Relaxed structures: Pnma IrGe(001) on Fm-3m CaO(100)

3 cells of IrGe(001) on 5 of CaO(100), with [010] along [011]; the film is strained by +1.6% and −4.5% in the plane and +2.0% along its normal. The learned potential PET-MAD placed the film on the substrate, for up to three pairs of terminations. DFT then relaxed up to 6 Å on each side of the interface, with the rest of the substrate held and the rest of the film rigid, and the same atoms of each slab alone.

The interface (40 Ca, 24 Ge, 24 Ir and 40 O atoms), relaxed in r2SCAN+rVV10:
128
Lattice="3.3892 0 0 0 16.9459 0 0 0 44.8" pbc="T T F"
Ca 1.695 1.692 7.162
O 3.389 3.386 7.193
Ca 1.695 5.081 7.162
O 3.389 6.775 7.193
Ca 1.695 8.47 7.162
O 3.389 10.165 7.193
Ca 1.695 11.859 7.162
O 3.389 13.554 7.193
Ca 1.695 15.248 7.162
O 3.389 16.943 7.193
Ca 0.001 -0.001 9.528
O 1.694 1.694 9.538
Ca 0.001 3.388 9.528
O 1.694 5.084 9.538
Ca 0.001 6.777 9.528
O 1.694 8.473 9.538
Ca 0.001 10.166 9.528
O 1.694 11.862 9.538
Ca 0.001 13.556 9.528
O 1.694 15.251 9.538
O 0 0 11.919
Ca 1.695 1.695 11.919
O 0 3.389 11.919
Ca 1.695 5.084 11.919
O 0 6.778 11.919
Ca 1.695 8.473 11.919
O 0 10.168 11.919
Ca 1.695 11.862 11.919
O 0 13.557 11.919
Ca 1.695 15.251 11.919
Ca 0 0 14.316
O 1.695 1.695 14.316
Ca 0 3.389 14.316
O 1.695 5.084 14.316
Ca 0 6.778 14.316
O 1.695 8.473 14.316
Ca 0 10.168 14.316
O 1.695 11.862 14.316
Ca 0 13.557 14.316
O 1.695 15.251 14.316
O 0 0 16.712
Ca 1.695 1.695 16.712
O 0 3.389 16.712
Ca 1.695 5.084 16.712
O 0 6.778 16.712
Ca 1.695 8.473 16.712
O 0 10.168 16.712
Ca 1.695 11.862 16.712
O 0 13.557 16.712
Ca 1.695 15.251 16.712
Ca 0 0 19.109
O 1.695 1.695 19.109
Ca 0 3.389 19.109
O 1.695 5.084 19.109
Ca 0 6.778 19.109
O 1.695 8.473 19.109
Ca 0 10.168 19.109
O 1.695 11.862 19.109
Ca 0 13.557 19.109
O 1.695 15.251 19.109
Ca 1.696 8.464 21.436
Ca 1.695 1.702 21.476
O 0.001 6.76 21.516
O 0.001 10.2 21.498
Ca 1.696 11.881 21.512
O 0.001 13.494 21.531
Ca 1.695 15.22 21.473
O 0.001 16.939 21.454
O 0.001 3.438 21.567
Ca 1.695 5.086 21.553
O 1.696 1.683 23.726
O 1.697 8.505 23.663
O 1.696 15.195 23.709
Ca 0.002 10.046 23.844
Ca 0.002 16.911 23.793
Ca 0.002 6.976 23.944
Ca 0.001 3.207 24.051
O 1.697 5.221 24.105
O 1.697 11.785 24.118
Ca 0.001 13.685 24.1
Ge 1.698 5.442 26.014
Ge 1.698 11.493 26.022
Ge 1.698 0.071 26.326
Ir 0.004 9.725 26.869
Ir 0.004 3.953 26.998
Ir 0.004 15.336 26.987
Ir 0.004 6.821 27.214
Ir 0.004 12.557 27.341
Ir 0.004 1.263 27.538
Ge 1.698 8.435 28.139
Ge 1.698 14.165 28.317
Ge 1.698 2.885 28.389
Ge 0.004 10.79 29.126
Ge 0.004 5.19 29.182
Ge 0.004 16.386 29.241
Ir 1.699 6.839 30.044
Ir 1.699 1.164 30.109
Ir 1.699 12.454 30.078
Ir 1.699 9.629 30.486
Ir 1.699 4.017 30.593
Ir 1.699 15.284 30.611
Ge 0.004 2.248 31.481
Ge 0.004 7.897 31.481
Ge 0.004 13.546 31.481
Ge 1.698 0.097 32.381
Ge 1.698 5.745 32.381
Ge 1.698 11.394 32.381
Ir 0.003 3.972 33.272
Ir 0.003 9.621 33.272
Ir 0.003 15.27 33.272
Ir 0.001 1.156 33.803
Ir 0.001 6.804 33.803
Ir 0.001 12.453 33.803
Ge 1.697 2.88 34.692
Ge 1.697 8.528 34.692
Ge 1.697 14.177 34.692
Ge 0.004 5.096 35.555
Ge 0.004 10.745 35.555
Ge 0.004 16.394 35.555
Ir 1.696 1.127 36.453
Ir 1.696 6.776 36.453
Ir 1.696 12.425 36.453
Ir 1.697 3.991 36.923
Ir 1.697 9.64 36.923
Ir 1.697 15.288 36.923
Ge 0.003 2.336 37.668
Ge 0.003 7.984 37.668
Ge 0.003 13.633 37.668

The strained slab of Pnma IrGe(001) alone (24 Ge and 24 Ir atoms), relaxed in r2SCAN+rVV10:
48
Lattice="3.3892 0 0 0 16.9459 0 0 0 25.6" pbc="T T F"
Ge 1.701 5.607 6.978
Ge 1.701 11.255 6.978
Ge 1.701 16.904 6.978
Ir 0.006 3.999 7.836
Ir 0.006 9.647 7.836
Ir 0.006 15.296 7.836
Ir 0.006 1.234 8.237
Ir 0.006 6.882 8.237
Ir 0.006 12.531 8.237
Ge 1.701 2.882 9.194
Ge 1.701 8.53 9.194
Ge 1.701 14.179 9.194
Ge 0.006 5.119 10.034
Ge 0.006 10.768 10.034
Ge 0.006 16.416 10.034
Ir 1.701 1.165 10.947
Ir 1.701 6.814 10.947
Ir 1.701 12.462 10.947
Ir 1.701 4.002 11.471
Ir 1.701 9.651 11.471
Ir 1.701 15.3 11.471
Ge 0.006 2.261 12.351
Ge 0.006 7.91 12.351
Ge 0.006 13.558 12.351
Ge 1.7 0.109 13.251
Ge 1.7 5.758 13.251
Ge 1.7 11.407 13.251
Ir 0.006 3.985 14.142
Ir 0.006 9.633 14.142
Ir 0.006 15.282 14.142
Ir 0.004 1.168 14.673
Ir 0.004 6.817 14.673
Ir 0.004 12.465 14.673
Ge 1.699 2.892 15.562
Ge 1.699 8.541 15.562
Ge 1.699 14.19 15.562
Ge 0.007 5.109 16.425
Ge 0.007 10.758 16.425
Ge 0.007 16.406 16.425
Ir 1.698 1.14 17.323
Ir 1.698 6.788 17.323
Ir 1.698 12.437 17.323
Ir 1.7 4.004 17.793
Ir 1.7 9.652 17.793
Ir 1.7 15.301 17.793
Ge 0.005 2.348 18.538
Ge 0.005 7.997 18.538
Ge 0.005 13.645 18.538
